Relaxed structures from a DFT study of an adlayer of SiCl on Rh(211)

They can include metastable forms and reference structures, such as a clean host or a free molecule. Learned potentials proposed many of the starting structures, and made any amorphous part.

A slab (ClRh72Si), relaxed in rev-vdW-DF2 with the first 36 atoms held:
74
Lattice="10.4379 0 0 -2.0876 10.227 0 0 0 25" pbc="T T F"
Rh 9.394 0.852 6
Rh 7.307 2.557 6
Rh 5.219 4.261 6
Rh 3.131 5.966 6
Rh 1.044 7.67 6
Rh -1.044 9.375 6
Rh 3.479 0 6.778
Rh 1.392 1.704 6.778
Rh -0.696 3.409 6.778
Rh 7.654 5.114 6.778
Rh 5.567 6.818 6.778
Rh 3.479 8.523 6.778
Rh 5.915 0.852 7.556
Rh 3.827 2.557 7.556
Rh 1.74 4.261 7.556
Rh -0.348 5.966 7.556
Rh 8.002 7.67 7.556
Rh 5.915 9.375 7.556
Rh 0 0 8.334
Rh 8.35 1.704 8.334
Rh 6.263 3.409 8.334
Rh 4.175 5.114 8.334
Rh 2.088 6.818 8.334
Rh 0 8.523 8.334
Rh 2.436 0.852 9.112
Rh 0.348 2.557 9.112
Rh 8.698 4.261 9.112
Rh 6.611 5.966 9.112
Rh 4.523 7.67 9.112
Rh 2.436 9.375 9.112
Rh 6.959 0 9.89
Rh 4.871 1.704 9.89
Rh 2.783 3.409 9.89
Rh 0.696 5.114 9.89
Rh -1.392 6.818 9.89
Rh 6.959 8.523 9.89
Rh 7.298 2.538 10.64
Rh 5.207 4.247 10.649
Rh 3.115 5.954 10.64
Rh 9.384 0.835 10.655
Rh 1.029 7.657 10.655
Rh -1.056 9.36 10.653
Rh 1.371 1.68 11.402
Rh 9.722 3.384 11.393
Rh 7.63 5.088 11.406
Rh 5.547 6.789 11.406
Rh 3.459 8.498 11.393
Rh 1.372 10.202 11.402
Rh 5.914 0.854 12.179
Rh 3.822 2.551 12.183
Rh 1.742 4.261 12.179
Rh -0.35 5.962 12.176
Rh 8 7.667 12.175
Rh 5.911 9.372 12.176
Rh 8.348 1.698 13.03
Rh 2.081 6.814 13.03
Rh -0.003 8.521 13.039
Rh 8.349 10.224 13.038
Rh 6.308 3.401 13.051
Rh 4.159 5.156 13.051
Rh 2.424 0.838 13.704
Rh 0.319 2.538 13.692
Rh 8.72 4.256 13.703
Rh 6.617 5.973 13.743
Rh 4.514 7.691 13.703
Rh 2.422 9.343 13.692
Rh 4.838 1.647 14.443
Rh 2.733 3.365 14.443
Rh 0.668 5.068 14.418
Rh 9.026 6.781 14.415
Rh 6.927 8.496 14.415
Rh 4.832 10.191 14.418
Si 5.004 3.998 14.943
Cl 5.588 4.714 16.81

A slab (ClRh72Si), relaxed in rev-vdW-DF2 with the first 36 atoms held:
74
Lattice="10.4379 0 0 -2.0876 10.227 0 0 0 25" pbc="T T F"
Rh 9.394 0.852 6
Rh 7.307 2.557 6
Rh 5.219 4.261 6
Rh 3.131 5.966 6
Rh 1.044 7.67 6
Rh -1.044 9.375 6
Rh 3.479 0 6.778
Rh 1.392 1.704 6.778
Rh -0.696 3.409 6.778
Rh 7.654 5.114 6.778
Rh 5.567 6.818 6.778
Rh 3.479 8.523 6.778
Rh 5.915 0.852 7.556
Rh 3.827 2.557 7.556
Rh 1.74 4.261 7.556
Rh -0.348 5.966 7.556
Rh 8.002 7.67 7.556
Rh 5.915 9.375 7.556
Rh 0 0 8.334
Rh 8.35 1.704 8.334
Rh 6.263 3.409 8.334
Rh 4.175 5.114 8.334
Rh 2.088 6.818 8.334
Rh 0 8.523 8.334
Rh 2.436 0.852 9.112
Rh 0.348 2.557 9.112
Rh 8.698 4.261 9.112
Rh 6.611 5.966 9.112
Rh 4.523 7.67 9.112
Rh 2.436 9.375 9.112
Rh 6.959 0 9.89
Rh 4.871 1.704 9.89
Rh 2.783 3.409 9.89
Rh 0.696 5.114 9.89
Rh -1.392 6.818 9.89
Rh 6.959 8.523 9.89
Rh 3.127 5.961 10.649
Rh 1.04 7.665 10.649
Rh 9.388 0.84 10.656
Rh 7.296 2.549 10.657
Rh 5.209 4.247 10.658
Rh -1.056 9.362 10.658
Rh 1.363 1.683 11.403
Rh 9.725 3.388 11.409
Rh 7.639 5.081 11.403
Rh 5.55 6.791 11.397
Rh 3.459 8.498 11.393
Rh 1.368 10.206 11.397
Rh 5.906 0.844 12.18
Rh 3.821 2.555 12.174
Rh 1.732 4.266 12.175
Rh -0.342 5.959 12.175
Rh 8.002 7.664 12.174
Rh 5.908 9.364 12.18
Rh 8.313 1.659 13.025
Rh 6.238 3.418 13.037
Rh 4.168 5.116 13.04
Rh 2.081 6.81 13.049
Rh 0.004 8.516 13.04
Rh -2.074 10.204 13.037
Rh 2.438 0.836 13.702
Rh 6.594 5.965 13.702
Rh 4.509 7.657 13.695
Rh 2.425 9.358 13.695
Rh 0.406 2.532 13.777
Rh 8.662 4.314 13.776
Rh 4.842 1.661 14.417
Rh 2.782 3.374 14.421
Rh 0.689 5.106 14.429
Rh 9.012 6.81 14.421
Rh 6.922 8.485 14.417
Rh 4.82 10.164 14.434
Si 8.945 2.436 15.086
Cl 8.557 1.969 17.059

A slab (Cl3Rh72Si3), relaxed in rev-vdW-DF2 with the first 36 atoms held:
78
Lattice="10.4379 0 0 -2.0876 10.227 0 0 0 25" pbc="T T F"
Rh 9.394 0.852 6
Rh 7.307 2.557 6
Rh 5.219 4.261 6
Rh 3.131 5.966 6
Rh 1.044 7.67 6
Rh -1.044 9.375 6
Rh 3.479 0 6.778
Rh 1.392 1.704 6.778
Rh -0.696 3.409 6.778
Rh 7.654 5.114 6.778
Rh 5.567 6.818 6.778
Rh 3.479 8.523 6.778
Rh 5.915 0.852 7.556
Rh 3.827 2.557 7.556
Rh 1.74 4.261 7.556
Rh -0.348 5.966 7.556
Rh 8.002 7.67 7.556
Rh 5.915 9.375 7.556
Rh 0 0 8.334
Rh 8.35 1.704 8.334
Rh 6.263 3.409 8.334
Rh 4.175 5.114 8.334
Rh 2.088 6.818 8.334
Rh 0 8.523 8.334
Rh 2.436 0.852 9.112
Rh 0.348 2.557 9.112
Rh 8.698 4.261 9.112
Rh 6.611 5.966 9.112
Rh 4.523 7.67 9.112
Rh 2.436 9.375 9.112
Rh 6.959 0 9.89
Rh 4.871 1.704 9.89
Rh 2.783 3.409 9.89
Rh 0.696 5.114 9.89
Rh -1.392 6.818 9.89
Rh 6.959 8.523 9.89
Rh 9.379 0.833 10.625
Rh 7.293 2.54 10.643
Rh 5.203 4.242 10.625
Rh 3.118 5.949 10.643
Rh 1.028 7.651 10.625
Rh -1.057 9.358 10.643
Rh 1.374 1.675 11.413
Rh 9.717 3.385 11.413
Rh 7.636 5.085 11.413
Rh 5.542 6.794 11.413
Rh 3.461 8.493 11.413
Rh 1.367 10.203 11.413
Rh 5.909 0.845 12.182
Rh 3.83 2.559 12.18
Rh 1.733 4.253 12.182
Rh -0.346 5.968 12.18
Rh 7.996 7.662 12.182
Rh 5.917 9.378 12.18
Rh 10.419 0.031 13.03
Rh 8.385 1.691 13.03
Rh 6.243 3.44 13.03
Rh 4.209 5.101 13.03
Rh 2.068 6.849 13.03
Rh 0.034 8.51 13.03
Rh 2.413 0.824 13.749
Rh 0.361 2.572 13.723
Rh 8.675 4.232 13.749
Rh 6.623 5.982 13.723
Rh 4.5 7.642 13.748
Rh 2.449 9.391 13.723
Rh 4.835 1.675 14.449
Rh 2.762 3.368 14.449
Rh 0.66 5.084 14.449
Rh 9.024 6.776 14.449
Rh 6.922 8.493 14.449
Rh 4.849 10.186 14.449
Si 7.108 2.313 14.944
Si 2.932 5.721 14.945
Si -1.244 9.13 14.945
Cl 7.7 3.038 16.801
Cl 3.524 6.447 16.802
Cl -0.652 9.855 16.802

A slab (Cl3Rh72Si3), relaxed in rev-vdW-DF2 with the first 36 atoms held:
78
Lattice="10.4379 0 0 -2.0876 10.227 0 0 0 25" pbc="T T F"
Rh 9.394 0.852 6
Rh 7.307 2.557 6
Rh 5.219 4.261 6
Rh 3.131 5.966 6
Rh 1.044 7.67 6
Rh -1.044 9.375 6
Rh 3.479 0 6.778
Rh 1.392 1.704 6.778
Rh -0.696 3.409 6.778
Rh 7.654 5.114 6.778
Rh 5.567 6.818 6.778
Rh 3.479 8.523 6.778
Rh 5.915 0.852 7.556
Rh 3.827 2.557 7.556
Rh 1.74 4.261 7.556
Rh -0.348 5.966 7.556
Rh 8.002 7.67 7.556
Rh 5.915 9.375 7.556
Rh 0 0 8.334
Rh 8.35 1.704 8.334
Rh 6.263 3.409 8.334
Rh 4.175 5.114 8.334
Rh 2.088 6.818 8.334
Rh 0 8.523 8.334
Rh 2.436 0.852 9.112
Rh 0.348 2.557 9.112
Rh 8.698 4.261 9.112
Rh 6.611 5.966 9.112
Rh 4.523 7.67 9.112
Rh 2.436 9.375 9.112
Rh 6.959 0 9.89
Rh 4.871 1.704 9.89
Rh 2.783 3.409 9.89
Rh 0.696 5.114 9.89
Rh -1.392 6.818 9.89
Rh 6.959 8.523 9.89
Rh 9.376 0.838 10.617
Rh 7.292 2.542 10.64
Rh 5.203 4.245 10.633
Rh 3.126 5.942 10.63
Rh 1.027 7.653 10.639
Rh -1.057 9.355 10.638
Rh 1.372 1.676 11.4
Rh 9.717 3.387 11.416
Rh 7.636 5.086 11.42
Rh 5.549 6.793 11.404
Rh 3.456 8.498 11.408
Rh 1.368 10.198 11.43
Rh 5.911 0.848 12.178
Rh 3.83 2.559 12.177
Rh 1.738 4.257 12.175
Rh -0.353 5.967 12.189
Rh 8.004 7.664 12.192
Rh 5.912 9.376 12.178
Rh 10.414 0.024 13.003
Rh 8.386 1.702 13.031
Rh 6.245 3.448 13.04
Rh 4.174 5.105 13.018
Rh 2.119 6.799 13.014
Rh 0.035 8.565 13.098
Rh 0.36 2.541 13.709
Rh 6.596 5.971 13.717
Rh 4.501 7.629 13.698
Rh 2.418 0.889 13.756
Rh 8.686 4.257 13.761
Rh 2.475 9.376 13.767
Rh 4.84 1.676 14.444
Rh 2.761 3.392 14.424
Rh 0.667 5.037 14.435
Rh 6.886 8.481 14.438
Rh -1.389 6.824 14.544
Rh 4.864 10.187 14.452
Si 7.112 2.317 14.947
Si 0.95 7.312 14.978
Si -1.382 9.212 14.976
Cl 7.71 3.002 16.817
Cl 1.775 7.943 16.778
Cl -0.938 10.169 16.767

A slab (Cl4Rh72Si4), relaxed in rev-vdW-DF2 with the first 36 atoms held:
80
Lattice="10.4379 0 0 -2.0876 10.227 0 0 0 25" pbc="T T F"
Rh 9.394 0.852 6
Rh 7.307 2.557 6
Rh 5.219 4.261 6
Rh 3.131 5.966 6
Rh 1.044 7.67 6
Rh -1.044 9.375 6
Rh 3.479 0 6.778
Rh 1.392 1.704 6.778
Rh -0.696 3.409 6.778
Rh 7.654 5.114 6.778
Rh 5.567 6.818 6.778
Rh 3.479 8.523 6.778
Rh 5.915 0.852 7.556
Rh 3.827 2.557 7.556
Rh 1.74 4.261 7.556
Rh -0.348 5.966 7.556
Rh 8.002 7.67 7.556
Rh 5.915 9.375 7.556
Rh 0 0 8.334
Rh 8.35 1.704 8.334
Rh 6.263 3.409 8.334
Rh 4.175 5.114 8.334
Rh 2.088 6.818 8.334
Rh 0 8.523 8.334
Rh 2.436 0.852 9.112
Rh 0.348 2.557 9.112
Rh 8.698 4.261 9.112
Rh 6.611 5.966 9.112
Rh 4.523 7.67 9.112
Rh 2.436 9.375 9.112
Rh 6.959 0 9.89
Rh 4.871 1.704 9.89
Rh 2.783 3.409 9.89
Rh 0.696 5.114 9.89
Rh -1.392 6.818 9.89
Rh 6.959 8.523 9.89
Rh 9.379 0.834 10.61
Rh 7.288 2.539 10.634
Rh 5.205 4.24 10.634
Rh 3.116 5.947 10.61
Rh 1.025 7.653 10.634
Rh -1.058 9.353 10.634
Rh 1.374 1.675 11.411
Rh 9.717 3.386 11.411
Rh 7.631 5.085 11.435
Rh 5.549 6.789 11.411
Rh 3.454 8.499 11.411
Rh 1.368 10.199 11.436
Rh 5.909 0.853 12.187
Rh 3.829 2.551 12.187
Rh 1.736 4.256 12.173
Rh -0.353 5.967 12.187
Rh 8.005 7.665 12.187
Rh 5.911 9.37 12.173
Rh 10.419 0.022 13.001
Rh 8.376 1.69 13.001
Rh 4.156 5.135 13.001
Rh 2.113 6.804 13.001
Rh 6.294 3.447 13.087
Rh 0.031 8.56 13.087
Rh 0.323 2.527 13.704
Rh 4.498 7.64 13.704
Rh 2.429 0.875 13.771
Rh 8.722 4.26 13.771
Rh 6.604 5.989 13.771
Rh 2.459 9.374 13.771
Rh 2.718 3.379 14.44
Rh 0.679 5.043 14.441
Rh 6.893 8.492 14.44
Rh 4.855 10.156 14.441
Rh 4.88 1.715 14.544
Rh -1.383 6.829 14.544
Si 7.221 2.205 14.977
Si 4.892 4.106 14.976
Si 0.958 7.318 14.977
Si -1.371 9.22 14.976
Cl 8.063 2.823 16.773
Cl 5.331 5.047 16.776
Cl 1.8 7.937 16.773
Cl -0.932 10.161 16.776

A slab (Cl4Rh72Si4), relaxed in rev-vdW-DF2 with the first 36 atoms held:
80
Lattice="10.4379 0 0 -2.0876 10.227 0 0 0 25" pbc="T T F"
Rh 9.394 0.852 6
Rh 7.307 2.557 6
Rh 5.219 4.261 6
Rh 3.131 5.966 6
Rh 1.044 7.67 6
Rh -1.044 9.375 6
Rh 3.479 0 6.778
Rh 1.392 1.704 6.778
Rh -0.696 3.409 6.778
Rh 7.654 5.114 6.778
Rh 5.567 6.818 6.778
Rh 3.479 8.523 6.778
Rh 5.915 0.852 7.556
Rh 3.827 2.557 7.556
Rh 1.74 4.261 7.556
Rh -0.348 5.966 7.556
Rh 8.002 7.67 7.556
Rh 5.915 9.375 7.556
Rh 0 0 8.334
Rh 8.35 1.704 8.334
Rh 6.263 3.409 8.334
Rh 4.175 5.114 8.334
Rh 2.088 6.818 8.334
Rh 0 8.523 8.334
Rh 2.436 0.852 9.112
Rh 0.348 2.557 9.112
Rh 8.698 4.261 9.112
Rh 6.611 5.966 9.112
Rh 4.523 7.67 9.112
Rh 2.436 9.375 9.112
Rh 6.959 0 9.89
Rh 4.871 1.704 9.89
Rh 2.783 3.409 9.89
Rh 0.696 5.114 9.89
Rh -1.392 6.818 9.89
Rh 6.959 8.523 9.89
Rh 9.381 0.837 10.637
Rh 7.299 2.534 10.613
Rh 5.208 4.241 10.627
Rh 3.113 5.944 10.639
Rh 1.026 7.655 10.627
Rh -1.065 9.363 10.613
Rh 1.37 1.687 11.423
Rh 9.729 3.384 11.423
Rh 7.634 5.091 11.413
Rh 5.545 6.789 11.428
Rh 3.456 8.495 11.428
Rh 1.374 10.202 11.413
Rh 5.924 0.849 12.168
Rh 3.822 2.554 12.186
Rh 1.74 4.262 12.206
Rh -0.35 5.96 12.186
Rh 7.998 7.678 12.168
Rh 5.912 9.372 12.175
Rh 0.035 0.006 13.033
Rh 8.349 1.74 13.033
Rh 6.303 3.381 12.986
Rh -0.035 8.557 12.986
Rh 4.2 5.135 13.051
Rh 2.103 6.847 13.051
Rh 2.438 0.861 13.724
Rh 8.706 4.266 13.724
Rh 0.351 2.561 13.765
Rh 6.598 5.924 13.767
Rh 4.547 7.699 13.783
Rh 2.397 9.354 13.767
Rh 4.85 1.625 14.422
Rh 8.972 6.782 14.422
Rh 6.944 8.486 14.444
Rh 4.838 10.206 14.444
Rh 2.829 3.397 14.555
Rh 0.674 5.156 14.555
Si 9.196 0.61 14.949
Si 5.198 3.886 14.977
Si 2.923 5.711 14.997
Si 0.68 7.575 14.977
Cl 3.724 6.691 16.657
Cl 9.789 1.337 16.803
Cl 6.094 4.284 16.811
Cl 0.891 8.533 16.81

A slab (Cl4Rh72Si4), relaxed in rev-vdW-DF2 with the first 36 atoms held:
80
Lattice="10.4379 0 0 -2.0876 10.227 0 0 0 25" pbc="T T F"
Rh 9.394 0.852 6
Rh 7.307 2.557 6
Rh 5.219 4.261 6
Rh 3.131 5.966 6
Rh 1.044 7.67 6
Rh -1.044 9.375 6
Rh 3.479 0 6.778
Rh 1.392 1.704 6.778
Rh -0.696 3.409 6.778
Rh 7.654 5.114 6.778
Rh 5.567 6.818 6.778
Rh 3.479 8.523 6.778
Rh 5.915 0.852 7.556
Rh 3.827 2.557 7.556
Rh 1.74 4.261 7.556
Rh -0.348 5.966 7.556
Rh 8.002 7.67 7.556
Rh 5.915 9.375 7.556
Rh 0 0 8.334
Rh 8.35 1.704 8.334
Rh 6.263 3.409 8.334
Rh 4.175 5.114 8.334
Rh 2.088 6.818 8.334
Rh 0 8.523 8.334
Rh 2.436 0.852 9.112
Rh 0.348 2.557 9.112
Rh 8.698 4.261 9.112
Rh 6.611 5.966 9.112
Rh 4.523 7.67 9.112
Rh 2.436 9.375 9.112
Rh 6.959 0 9.89
Rh 4.871 1.704 9.89
Rh 2.783 3.409 9.89
Rh 0.696 5.114 9.89
Rh -1.392 6.818 9.89
Rh 6.959 8.523 9.89
Rh 9.385 0.841 10.628
Rh 7.296 2.54 10.644
Rh 5.201 4.247 10.628
Rh 3.124 5.957 10.644
Rh 1.033 7.65 10.628
Rh -1.058 9.361 10.644
Rh 1.38 1.679 11.411
Rh 9.72 3.393 11.411
Rh 7.626 5.088 11.421
Rh 5.539 6.811 11.445
Rh 3.478 8.493 11.445
Rh 1.373 10.194 11.421
Rh 5.906 0.838 12.17
Rh 3.831 2.554 12.181
Rh 1.734 4.254 12.176
Rh -0.351 5.969 12.181
Rh 7.99 7.659 12.17
Rh 5.918 9.379 12.188
Rh 10.418 0.034 13.034
Rh 8.388 1.692 13.034
Rh 6.247 3.429 13.028
Rh 4.211 5.091 13.018
Rh 2.059 6.849 13.018
Rh 0.023 8.511 13.028
Rh 0.367 2.58 13.722
Rh 6.638 5.96 13.732
Rh 2.424 9.401 13.732
Rh 2.411 0.829 13.754
Rh 8.68 4.233 13.754
Rh 4.413 7.536 14.02
Rh 4.824 1.69 14.446
Rh 2.767 3.391 14.434
Rh 0.681 5.094 14.434
Rh 9.041 6.769 14.446
Rh 6.916 0.001 14.478
Rh 6.968 8.48 14.478
Si 7.106 2.328 14.963
Si 2.982 5.783 14.997
Si -1.228 9.132 14.963
Si 5.226 8.531 15.968
Cl 7.682 3.117 16.799
Cl -0.569 9.855 16.798
Cl 2.988 5.793 17.09
Cl 5.109 8.39 18.005

A slab (Cl6Rh72Si6), relaxed in rev-vdW-DF2 with the first 36 atoms held:
84
Lattice="10.4379 0 0 -2.0876 10.227 0 0 0 25" pbc="T T F"
Rh 9.394 0.852 6
Rh 7.307 2.557 6
Rh 5.219 4.261 6
Rh 3.131 5.966 6
Rh 1.044 7.67 6
Rh -1.044 9.375 6
Rh 3.479 0 6.778
Rh 1.392 1.704 6.778
Rh -0.696 3.409 6.778
Rh 7.654 5.114 6.778
Rh 5.567 6.818 6.778
Rh 3.479 8.523 6.778
Rh 5.915 0.852 7.556
Rh 3.827 2.557 7.556
Rh 1.74 4.261 7.556
Rh -0.348 5.966 7.556
Rh 8.002 7.67 7.556
Rh 5.915 9.375 7.556
Rh 0 0 8.334
Rh 8.35 1.704 8.334
Rh 6.263 3.409 8.334
Rh 4.175 5.114 8.334
Rh 2.088 6.818 8.334
Rh 0 8.523 8.334
Rh 2.436 0.852 9.112
Rh 0.348 2.557 9.112
Rh 8.698 4.261 9.112
Rh 6.611 5.966 9.112
Rh 4.523 7.67 9.112
Rh 2.436 9.375 9.112
Rh 6.959 0 9.89
Rh 4.871 1.704 9.89
Rh 2.783 3.409 9.89
Rh 0.696 5.114 9.89
Rh -1.392 6.818 9.89
Rh 6.959 8.523 9.89
Rh 9.385 0.843 10.635
Rh 7.293 2.553 10.624
Rh 5.202 4.252 10.62
Rh 3.125 5.961 10.637
Rh 1.047 7.653 10.62
Rh -1.052 9.355 10.631
Rh 1.372 1.685 11.432
Rh 9.721 3.413 11.447
Rh 3.485 8.501 11.442
Rh 1.379 10.202 11.42
Rh 7.641 5.092 11.457
Rh 5.548 6.805 11.457
Rh 5.916 0.836 12.178
Rh 3.823 2.56 12.171
Rh 1.731 4.255 12.155
Rh -0.349 5.961 12.177
Rh 7.979 7.66 12.181
Rh 5.911 9.362 12.208
Rh 0.034 0.008 13.043
Rh 8.373 1.723 12.979
Rh 6.229 3.431 12.99
Rh 4.195 5.098 13.021
Rh 2.064 6.852 13.021
Rh 0.034 8.493 12.989
Rh 6.603 5.972 13.74
Rh 2.439 9.4 13.73
Rh 2.433 0.817 13.779
Rh 0.371 2.549 13.792
Rh 4.42 7.563 14.002
Rh 8.566 4.112 14.071
Rh 4.816 1.692 14.413
Rh 2.771 3.371 14.419
Rh 0.727 5.075 14.463
Rh 9.016 6.76 14.455
Rh 6.951 0.142 14.576
Rh 7.007 8.548 14.599
Si 9.245 0.711 14.974
Si 3.003 5.768 15.011
Si -1.053 8.997 15.003
Si 6.955 2.59 15.097
Si -0.993 5.103 15.984
Si 5.131 8.536 15.958
Cl -0.102 9.549 16.767
Cl 9.768 1.44 16.854
Cl 6.509 3.08 17.083
Cl 3.256 5.654 17.083
Cl 9.368 4.962 18.019
Cl 4.966 8.481 17.994

A slab (Cl6Rh72Si6), relaxed in rev-vdW-DF2 with the first 36 atoms held:
84
Lattice="10.4379 0 0 -2.0876 10.227 0 0 0 25" pbc="T T F"
Rh 9.394 0.852 6
Rh 7.307 2.557 6
Rh 5.219 4.261 6
Rh 3.131 5.966 6
Rh 1.044 7.67 6
Rh -1.044 9.375 6
Rh 3.479 0 6.778
Rh 1.392 1.704 6.778
Rh -0.696 3.409 6.778
Rh 7.654 5.114 6.778
Rh 5.567 6.818 6.778
Rh 3.479 8.523 6.778
Rh 5.915 0.852 7.556
Rh 3.827 2.557 7.556
Rh 1.74 4.261 7.556
Rh -0.348 5.966 7.556
Rh 8.002 7.67 7.556
Rh 5.915 9.375 7.556
Rh 0 0 8.334
Rh 8.35 1.704 8.334
Rh 6.263 3.409 8.334
Rh 4.175 5.114 8.334
Rh 2.088 6.818 8.334
Rh 0 8.523 8.334
Rh 2.436 0.852 9.112
Rh 0.348 2.557 9.112
Rh 8.698 4.261 9.112
Rh 6.611 5.966 9.112
Rh 4.523 7.67 9.112
Rh 2.436 9.375 9.112
Rh 6.959 0 9.89
Rh 4.871 1.704 9.89
Rh 2.783 3.409 9.89
Rh 0.696 5.114 9.89
Rh -1.392 6.818 9.89
Rh 6.959 8.523 9.89
Rh 9.383 0.84 10.626
Rh 7.297 2.552 10.627
Rh 5.211 4.249 10.617
Rh 3.121 5.952 10.634
Rh 1.038 7.659 10.638
Rh -1.057 9.359 10.613
Rh 1.367 1.695 11.414
Rh 5.557 6.796 11.441
Rh 3.473 8.5 11.437
Rh 1.381 10.206 11.412
Rh 9.72 3.401 11.455
Rh 7.649 5.092 11.467
Rh 5.922 0.848 12.178
Rh 3.822 2.557 12.172
Rh 1.727 4.264 12.174
Rh -0.363 5.957 12.193
Rh 8.008 7.65 12.197
Rh 5.907 9.369 12.174
Rh 8.377 1.707 13.002
Rh 6.227 3.424 12.997
Rh 4.195 5.103 13.002
Rh -0.035 8.533 13.007
Rh -2.047 10.216 12.983
Rh 2.124 6.871 13.07
Rh 2.422 0.821 13.707
Rh 0.371 2.527 13.787
Rh 6.545 5.916 13.822
Rh 4.523 7.689 13.789
Rh 2.437 9.409 13.781
Rh 8.588 4.107 14.033
Rh 4.823 1.688 14.422
Rh 2.777 3.327 14.429
Rh 6.937 8.561 14.449
Rh 6.981 0.086 14.53
Rh 0.779 5.118 14.526
Rh 9.035 6.765 14.612
Si 9.344 0.591 14.983
Si 7.021 2.504 15.046
Si 3.083 5.619 14.989
Si 0.794 7.594 14.961
Si 7.11 6.862 15.917
Si -0.937 4.906 15.989
Cl 10.056 1.173 16.848
Cl 1.236 8.481 16.785
Cl 3.652 6.045 16.928
Cl 6.686 2.873 17.084
Cl 6.791 6.665 17.93
Cl -0.827 4.594 18.003

A slab (Cl6Rh72Si6), relaxed in rev-vdW-DF2 with the first 36 atoms held:
84
Lattice="10.4379 0 0 -2.0876 10.227 0 0 0 25" pbc="T T F"
Rh 9.394 0.852 6
Rh 7.307 2.557 6
Rh 5.219 4.261 6
Rh 3.131 5.966 6
Rh 1.044 7.67 6
Rh -1.044 9.375 6
Rh 3.479 0 6.778
Rh 1.392 1.704 6.778
Rh -0.696 3.409 6.778
Rh 7.654 5.114 6.778
Rh 5.567 6.818 6.778
Rh 3.479 8.523 6.778
Rh 5.915 0.852 7.556
Rh 3.827 2.557 7.556
Rh 1.74 4.261 7.556
Rh -0.348 5.966 7.556
Rh 8.002 7.67 7.556
Rh 5.915 9.375 7.556
Rh 0 0 8.334
Rh 8.35 1.704 8.334
Rh 6.263 3.409 8.334
Rh 4.175 5.114 8.334
Rh 2.088 6.818 8.334
Rh 0 8.523 8.334
Rh 2.436 0.852 9.112
Rh 0.348 2.557 9.112
Rh 8.698 4.261 9.112
Rh 6.611 5.966 9.112
Rh 4.523 7.67 9.112
Rh 2.436 9.375 9.112
Rh 6.959 0 9.89
Rh 4.871 1.704 9.89
Rh 2.783 3.409 9.89
Rh 0.696 5.114 9.89
Rh -1.392 6.818 9.89
Rh 6.959 8.523 9.89
Rh 9.384 0.836 10.636
Rh 7.293 2.543 10.637
Rh 5.211 4.251 10.619
Rh 3.121 5.95 10.637
Rh 1.03 7.657 10.637
Rh -1.052 9.365 10.619
Rh 1.386 1.693 11.437
Rh 7.644 5.105 11.437
Rh 5.561 6.806 11.437
Rh 1.381 10.219 11.437
Rh 9.716 3.378 11.451
Rh 3.454 8.491 11.451
Rh 5.914 0.839 12.179
Rh 3.829 2.558 12.183
Rh 1.727 4.258 12.179
Rh -0.348 5.953 12.178
Rh 8.004 7.672 12.182
Rh 5.902 9.372 12.178
Rh 6.244 3.434 13.004
Rh 4.204 5.1 13.004
Rh -0.019 8.548 13.003
Rh -2.059 10.214 13.003
Rh 8.369 1.727 13.077
Rh 2.106 6.84 13.078
Rh 2.376 0.779 13.833
Rh 0.343 2.557 13.782
Rh 8.701 4.256 13.783
Rh 6.551 5.893 13.832
Rh 4.518 7.672 13.782
Rh 2.438 9.37 13.782
Rh 6.97 0.012 14.532
Rh 4.866 1.665 14.459
Rh 2.745 3.396 14.459
Rh 0.706 5.127 14.532
Rh 9.042 6.779 14.458
Rh 6.921 8.51 14.458
Si 9.327 0.538 14.998
Si 7.011 2.424 15
Si 3.061 5.649 14.999
Si 0.749 7.541 14.998
Si 3.088 1.651 15.903
Si 7.264 6.766 15.902
Cl 10.018 1.057 16.881
Cl 7.381 3.211 16.88
Cl 3.757 6.17 16.88
Cl 1.121 8.322 16.881
Cl 2.922 1.447 17.935
Cl 7.099 6.564 17.934

A slab (Cl6Rh72Si6), relaxed in rev-vdW-DF2 with the first 36 atoms held:
84
Lattice="10.4379 0 0 -2.0876 10.227 0 0 0 25" pbc="T T F"
Rh 9.394 0.852 6
Rh 7.307 2.557 6
Rh 5.219 4.261 6
Rh 3.131 5.966 6
Rh 1.044 7.67 6
Rh -1.044 9.375 6
Rh 3.479 0 6.778
Rh 1.392 1.704 6.778
Rh -0.696 3.409 6.778
Rh 7.654 5.114 6.778
Rh 5.567 6.818 6.778
Rh 3.479 8.523 6.778
Rh 5.915 0.852 7.556
Rh 3.827 2.557 7.556
Rh 1.74 4.261 7.556
Rh -0.348 5.966 7.556
Rh 8.002 7.67 7.556
Rh 5.915 9.375 7.556
Rh 0 0 8.334
Rh 8.35 1.704 8.334
Rh 6.263 3.409 8.334
Rh 4.175 5.114 8.334
Rh 2.088 6.818 8.334
Rh 0 8.523 8.334
Rh 2.436 0.852 9.112
Rh 0.348 2.557 9.112
Rh 8.698 4.261 9.112
Rh 6.611 5.966 9.112
Rh 4.523 7.67 9.112
Rh 2.436 9.375 9.112
Rh 6.959 0 9.89
Rh 4.871 1.704 9.89
Rh 2.783 3.409 9.89
Rh 0.696 5.114 9.89
Rh -1.392 6.818 9.89
Rh 6.959 8.523 9.89
Rh 9.384 0.848 10.631
Rh 7.298 2.548 10.626
Rh 5.206 4.246 10.614
Rh 3.125 5.956 10.626
Rh 1.042 7.66 10.631
Rh -1.058 9.357 10.612
Rh 1.365 1.692 11.416
Rh 9.725 3.413 11.45
Rh 7.64 5.088 11.447
Rh 5.544 6.799 11.447
Rh 3.486 8.507 11.45
Rh 1.385 10.199 11.416
Rh 5.923 0.84 12.176
Rh 3.823 2.552 12.176
Rh 1.726 4.267 12.176
Rh -0.361 5.959 12.196
Rh 7.99 7.655 12.185
Rh 5.911 9.361 12.196
Rh 8.388 1.728 13.017
Rh 6.235 3.423 12.988
Rh 4.194 5.089 12.988
Rh 2.103 6.859 13.017
Rh -0.023 8.548 12.989
Rh -2.058 10.21 12.99
Rh 2.423 0.837 13.711
Rh 6.601 5.953 13.722
Rh 0.381 2.543 13.783
Rh 2.415 9.404 13.783
Rh 8.595 4.152 14.014
Rh 4.437 7.547 14.014
Rh 4.824 1.694 14.422
Rh 2.782 3.36 14.422
Rh 9.016 6.825 14.523
Rh 6.971 8.495 14.522
Rh 6.972 0.112 14.566
Rh 0.803 5.15 14.566
Si 9.357 0.594 14.95
Si 7.016 2.542 15.049
Si 3.175 5.678 15.049
Si 0.799 7.582 14.95
Si 9.406 5.045 15.957
Si 5.149 8.52 15.957
Cl 10.03 1.208 16.823
Cl 1.266 8.366 16.822
Cl 6.683 2.922 17.079
Cl 3.614 5.427 17.079
Cl 9.341 4.914 17.994
Cl 5.036 8.43 17.994
